Relaxed structures from a DFT study of CH3N(CH2)CH3 adsorbed on Ru(0001)

They can include metastable forms and reference structures, such as a clean host or a free molecule. Learned potentials proposed many of the starting structures, and made any amorphous part.

A slab (C3H8NRu64), relaxed in rev-vdW-DF2 with the first 32 atoms held:
76
Lattice="10.8425 0 0 -5.4212 9.3898 0 0 0 22.5" pbc="T T F"
Ru 0 1.565 6
Ru 2.711 1.565 6
Ru 5.421 1.565 6
Ru 8.132 1.565 6
Ru -1.355 3.912 6
Ru 1.355 3.912 6
Ru 4.066 3.912 6
Ru 6.777 3.912 6
Ru -2.711 6.26 6
Ru 0 6.26 6
Ru 2.711 6.26 6
Ru 5.421 6.26 6
Ru -4.066 8.607 6
Ru -1.355 8.607 6
Ru 1.355 8.607 6
Ru 4.066 8.607 6
Ru 1.355 0.783 8.138
Ru 4.066 0.783 8.138
Ru 6.777 0.783 8.138
Ru 9.487 0.783 8.138
Ru 0 3.13 8.138
Ru 2.711 3.13 8.138
Ru 5.421 3.13 8.138
Ru 8.132 3.13 8.138
Ru -1.355 5.477 8.138
Ru 1.355 5.477 8.138
Ru 4.066 5.477 8.138
Ru 6.777 5.477 8.138
Ru -2.711 7.825 8.138
Ru 0 7.825 8.138
Ru 2.711 7.825 8.138
Ru 5.421 7.825 8.138
Ru 8.137 1.557 10.249
Ru 0.002 1.564 10.271
Ru 2.716 1.563 10.266
Ru 5.433 1.561 10.267
Ru -1.352 3.906 10.263
Ru 1.361 3.911 10.264
Ru 4.075 3.91 10.268
Ru 6.792 3.9 10.269
Ru -2.702 6.261 10.262
Ru 0.012 6.265 10.27
Ru 2.719 6.251 10.274
Ru 5.421 6.265 10.276
Ru -4.057 8.6 10.271
Ru -1.349 8.601 10.265
Ru 1.36 8.607 10.272
Ru 4.078 8.604 10.272
Ru 1.36 0.781 12.334
Ru 4.062 0.78 12.33
Ru 6.779 0.785 12.331
Ru 9.487 0.784 12.326
Ru 0.022 3.104 12.321
Ru 2.711 3.131 12.331
Ru 5.389 3.1 12.328
Ru 1.382 5.487 12.325
Ru 4.055 5.477 12.332
Ru 2.713 7.821 12.332
Ru 5.415 7.848 12.334
Ru -2.712 7.858 12.323
Ru 0.022 7.85 12.329
Ru 8.111 3.18 12.395
Ru 6.76 5.444 12.351
Ru -1.329 5.483 12.364
C 7.893 4.391 14.193
H 7.015 5.116 14.321
N -1.71 5.157 14.501
H -0.571 3.373 14.657
H -2.713 7.001 14.804
H 7.671 3.63 14.967
C -0.721 4.32 15.208
H 0.234 4.856 15.277
C -1.961 6.372 15.308
H -1.028 6.943 15.403
H -1.094 4.075 16.221
H -2.336 6.089 16.31

A slab (C3H8NRu64), relaxed in rev-vdW-DF2 with the first 32 atoms held:
76
Lattice="10.8425 0 0 -5.4212 9.3898 0 0 0 22.5" pbc="T T F"
Ru 0 1.565 6
Ru 2.711 1.565 6
Ru 5.421 1.565 6
Ru 8.132 1.565 6
Ru -1.355 3.912 6
Ru 1.355 3.912 6
Ru 4.066 3.912 6
Ru 6.777 3.912 6
Ru -2.711 6.26 6
Ru 0 6.26 6
Ru 2.711 6.26 6
Ru 5.421 6.26 6
Ru -4.066 8.607 6
Ru -1.355 8.607 6
Ru 1.355 8.607 6
Ru 4.066 8.607 6
Ru 1.355 0.783 8.138
Ru 4.066 0.783 8.138
Ru 6.777 0.783 8.138
Ru 9.487 0.783 8.138
Ru 0 3.13 8.138
Ru 2.711 3.13 8.138
Ru 5.421 3.13 8.138
Ru 8.132 3.13 8.138
Ru -1.355 5.477 8.138
Ru 1.355 5.477 8.138
Ru 4.066 5.477 8.138
Ru 6.777 5.477 8.138
Ru -2.711 7.825 8.138
Ru 0 7.825 8.138
Ru 2.711 7.825 8.138
Ru 5.421 7.825 8.138
Ru 1.358 3.911 10.247
Ru 0.012 1.564 10.272
Ru 2.716 1.567 10.265
Ru 5.431 1.556 10.26
Ru 8.135 1.561 10.271
Ru -1.348 3.903 10.272
Ru 4.062 3.907 10.268
Ru 6.794 3.91 10.277
Ru -2.708 6.257 10.273
Ru 0.011 6.258 10.274
Ru 2.717 6.251 10.267
Ru 5.43 6.253 10.266
Ru -4.054 8.603 10.264
Ru -1.344 8.594 10.27
Ru 1.361 8.605 10.266
Ru 4.076 8.604 10.266
Ru 1.329 0.774 12.323
Ru 6.814 0.769 12.322
Ru 9.487 0.778 12.334
Ru 0.006 3.13 12.328
Ru 8.162 3.125 12.333
Ru 5.412 3.16 12.349
Ru -1.351 5.477 12.332
Ru 1.362 5.475 12.33
Ru 4.071 5.52 12.327
Ru 6.789 5.487 12.332
Ru -2.711 7.796 12.325
Ru 0.019 7.795 12.329
Ru 2.715 7.83 12.331
Ru 5.427 7.825 12.329
Ru 4.062 0.758 12.364
Ru 2.776 3.13 12.394
C 3.93 2.706 14.195
H 4.992 3.106 14.333
N 3.969 1.249 14.5
H 1.853 1.16 14.645
H 6.066 1.185 14.81
H 3.371 3.279 14.961
C 2.745 0.814 15.201
C 5.142 0.852 15.31
H -2.693 9.108 15.27
H -0.258 9.148 15.404
H 2.714 1.259 16.214
H 5.084 1.318 16.312

A slab (C3H8NRu64), relaxed in rev-vdW-DF2 with the first 32 atoms held:
76
Lattice="10.8425 0 0 -5.4212 9.3898 0 0 0 22.5" pbc="T T F"
Ru 0 1.565 6
Ru 2.711 1.565 6
Ru 5.421 1.565 6
Ru 8.132 1.565 6
Ru -1.355 3.912 6
Ru 1.355 3.912 6
Ru 4.066 3.912 6
Ru 6.777 3.912 6
Ru -2.711 6.26 6
Ru 0 6.26 6
Ru 2.711 6.26 6
Ru 5.421 6.26 6
Ru -4.066 8.607 6
Ru -1.355 8.607 6
Ru 1.355 8.607 6
Ru 4.066 8.607 6
Ru 1.355 0.783 8.138
Ru 4.066 0.783 8.138
Ru 6.777 0.783 8.138
Ru 9.487 0.783 8.138
Ru 0 3.13 8.138
Ru 2.711 3.13 8.138
Ru 5.421 3.13 8.138
Ru 8.132 3.13 8.138
Ru -1.355 5.477 8.138
Ru 1.355 5.477 8.138
Ru 4.066 5.477 8.138
Ru 6.777 5.477 8.138
Ru -2.711 7.825 8.138
Ru 0 7.825 8.138
Ru 2.711 7.825 8.138
Ru 5.421 7.825 8.138
Ru 0.007 1.563 10.265
Ru 2.715 1.558 10.27
Ru 5.431 1.566 10.263
Ru 8.136 1.563 10.267
Ru -1.347 3.907 10.274
Ru 1.358 3.904 10.273
Ru 4.085 3.908 10.255
Ru 6.783 3.905 10.258
Ru -2.7 6.257 10.271
Ru 0.008 6.254 10.273
Ru 2.721 6.26 10.27
Ru 5.428 6.261 10.265
Ru -4.062 8.604 10.272
Ru -1.351 8.6 10.267
Ru 1.363 8.602 10.271
Ru 4.072 8.603 10.264
Ru 4.068 0.737 12.316
Ru 1.347 0.768 12.33
Ru 6.783 0.781 12.329
Ru 9.487 0.782 12.335
Ru -0.016 3.125 12.334
Ru 8.129 3.123 12.329
Ru -1.348 5.472 12.335
Ru 1.33 5.485 12.322
Ru 6.808 5.485 12.317
Ru -2.708 7.823 12.33
Ru 0.003 7.82 12.331
Ru 2.705 7.847 12.326
Ru 5.426 7.849 12.324
Ru 2.725 3.12 12.352
Ru 5.385 3.124 12.399
Ru 4.076 5.498 12.38
C 4.211 3.489 14.189
H 3.133 3.102 14.293
N 4.172 4.944 14.507
H 6.288 5.031 14.658
H 2.075 5.01 14.824
H 4.724 2.902 14.977
C 5.396 5.368 15.217
C 3 5.329 15.329
H 5.411 6.462 15.306
H 2.982 6.421 15.443
H 5.425 4.904 16.222
H 3.062 4.844 16.321

A slab (C3H8NRu64), relaxed in rev-vdW-DF2 with the first 32 atoms held:
76
Lattice="10.8425 0 0 -5.4212 9.3898 0 0 0 22.5" pbc="T T F"
Ru 0 1.565 6
Ru 2.711 1.565 6
Ru 5.421 1.565 6
Ru 8.132 1.565 6
Ru -1.355 3.912 6
Ru 1.355 3.912 6
Ru 4.066 3.912 6
Ru 6.777 3.912 6
Ru -2.711 6.26 6
Ru 0 6.26 6
Ru 2.711 6.26 6
Ru 5.421 6.26 6
Ru -4.066 8.607 6
Ru -1.355 8.607 6
Ru 1.355 8.607 6
Ru 4.066 8.607 6
Ru 1.355 0.783 8.138
Ru 4.066 0.783 8.138
Ru 6.777 0.783 8.138
Ru 9.487 0.783 8.138
Ru 0 3.13 8.138
Ru 2.711 3.13 8.138
Ru 5.421 3.13 8.138
Ru 8.132 3.13 8.138
Ru -1.355 5.477 8.138
Ru 1.355 5.477 8.138
Ru 4.066 5.477 8.138
Ru 6.777 5.477 8.138
Ru -2.711 7.825 8.138
Ru 0 7.825 8.138
Ru 2.711 7.825 8.138
Ru 5.421 7.825 8.138
Ru 0.009 1.563 10.257
Ru 2.714 1.562 10.266
Ru 5.428 1.563 10.264
Ru 8.134 1.559 10.265
Ru -1.341 3.898 10.255
Ru 1.36 3.904 10.263
Ru 4.074 3.908 10.271
Ru 6.781 3.904 10.27
Ru -2.702 6.262 10.273
Ru 0.008 6.26 10.27
Ru 2.719 6.259 10.267
Ru 5.431 6.256 10.273
Ru -4.057 8.603 10.274
Ru -1.35 8.603 10.265
Ru 1.36 8.605 10.272
Ru 4.073 8.6 10.271
Ru 1.359 0.789 12.329
Ru 4.066 0.783 12.335
Ru 6.758 0.767 12.324
Ru 9.496 0.752 12.318
Ru 2.715 3.125 12.329
Ru 5.399 3.124 12.326
Ru 1.396 5.499 12.316
Ru 4.072 5.477 12.331
Ru 6.757 5.495 12.321
Ru -2.714 7.841 12.334
Ru 0.008 7.84 12.33
Ru 2.714 7.824 12.33
Ru 5.43 7.821 12.335
Ru 8.119 3.111 12.379
Ru -0.013 3.165 12.398
Ru -1.34 5.471 12.352
C -0.914 4 14.187
H -1.12 5.128 14.291
N 8.651 3.303 14.506
H 9.63 1.425 14.651
H 7.546 5.087 14.829
H -0.149 3.853 14.975
C 8.899 2.031 15.216
H 7.959 1.473 15.312
C 7.731 4.123 15.33
H 6.777 3.593 15.442
H 9.323 2.238 16.217
H 8.181 4.309 16.323
